Relaxed structures: Fm-3m Al(111) on R-3m Ba3P2O8(0001)

4 cells of Al(111) on 1 of Ba3P2O8(0001), with [01-1] along [1-210]; the film is strained by −0.9% and −0.9% in the plane and +0.9% along its normal. The learned potential PET-MAD placed the film on the substrate, for up to three pairs of terminations. DFT then relaxed up to 6 Å on each side of the interface, with the rest of the substrate held and the rest of the film rigid, and the same atoms of each slab alone.

The interface (Al24Ba9O24P6), relaxed in r2SCAN+rVV10:
63
Lattice="5.575 0 0 -2.7875 4.8281 0 0 0 48" pbc="T T F"
Ba -2.787 4.827 7.225
O 2.78 0.162 7.652
O 1.535 2.341 7.658
O 4.044 2.331 7.66
P 2.786 1.609 8.195
O 2.785 1.602 9.738
Ba 0.001 3.222 9.696
O -2.787 4.827 9.75
P 0 0 11.29
O 0 1.455 11.812
O -1.528 4.101 11.812
O 1.528 4.101 11.812
Ba 2.787 1.609 12.352
Ba 0 3.219 14.077
O 1.26 0.727 14.618
O 4.315 0.727 14.618
O 2.788 3.373 14.618
P 0 0 15.148
O 0 0 16.682
Ba 2.787 1.609 16.698
O 0 3.219 16.714
P 0 3.219 18.249
O -1.26 2.491 18.779
O 1.26 2.491 18.779
O 0 4.673 18.779
Ba 0 0 19.319
Ba 2.787 1.609 21.045
O 0 1.758 21.563
O -1.264 3.949 21.566
O 1.265 3.949 21.569
P 0 3.218 22.078
O -0.003 3.212 23.617
Ba 0.004 0.004 23.696
O 2.784 1.601 23.68
P 2.789 1.608 25.223
O 1.533 0.884 25.763
O 4.047 0.884 25.757
O 2.79 3.061 25.752
Ba 0.002 3.219 26.122
Al 1.398 0.803 29.248
Al 4.192 0.802 29.248
Al 2.794 3.221 29.25
Al 0.007 3.219 29.498
Al 2.78 1.617 31.644
Al -0.003 1.6 31.693
Al -1.41 4.037 31.687
Al 1.404 4.036 31.693
Al 2.763 0.018 33.999
Al 5.551 0.018 33.999
Al 1.37 2.432 33.999
Al 4.157 2.432 33.999
Al 1.37 0.823 36.316
Al 4.157 0.823 36.316
Al -0.024 3.237 36.316
Al 2.763 3.237 36.316
Al -0.02 1.627 38.626
Al 2.768 1.627 38.626
Al -1.414 4.041 38.626
Al 1.374 4.041 38.626
Al 2.771 0.012 40.956
Al 5.558 0.012 40.956
Al 1.377 2.426 40.956
Al 4.165 2.426 40.956

The strained slab of Fm-3m Al(111) alone (Al24), relaxed in r2SCAN+rVV10:
24
Lattice="5.575 0 0 -2.7875 4.8281 0 0 0 25.6" pbc="T T F"
Al 1.394 0.801 7.001
Al 4.181 0.801 7.001
Al 0 3.215 7.001
Al 2.787 3.215 7.001
Al 0.003 1.612 9.331
Al 2.791 1.612 9.331
Al -1.39 4.026 9.331
Al 1.397 4.026 9.331
Al 0.002 0.006 11.641
Al 2.789 0.006 11.641
Al -1.392 2.42 11.641
Al 1.396 2.42 11.641
Al 1.396 0.811 13.958
Al 4.183 0.811 13.958
Al 0.002 3.225 13.958
Al 2.789 3.225 13.958
Al 0.006 1.615 16.268
Al 2.794 1.615 16.268
Al -1.387 4.029 16.268
Al 1.4 4.029 16.268
Al 0.009 0 18.599
Al 2.797 0 18.599
Al -1.384 2.414 18.599
Al 1.403 2.414 18.599
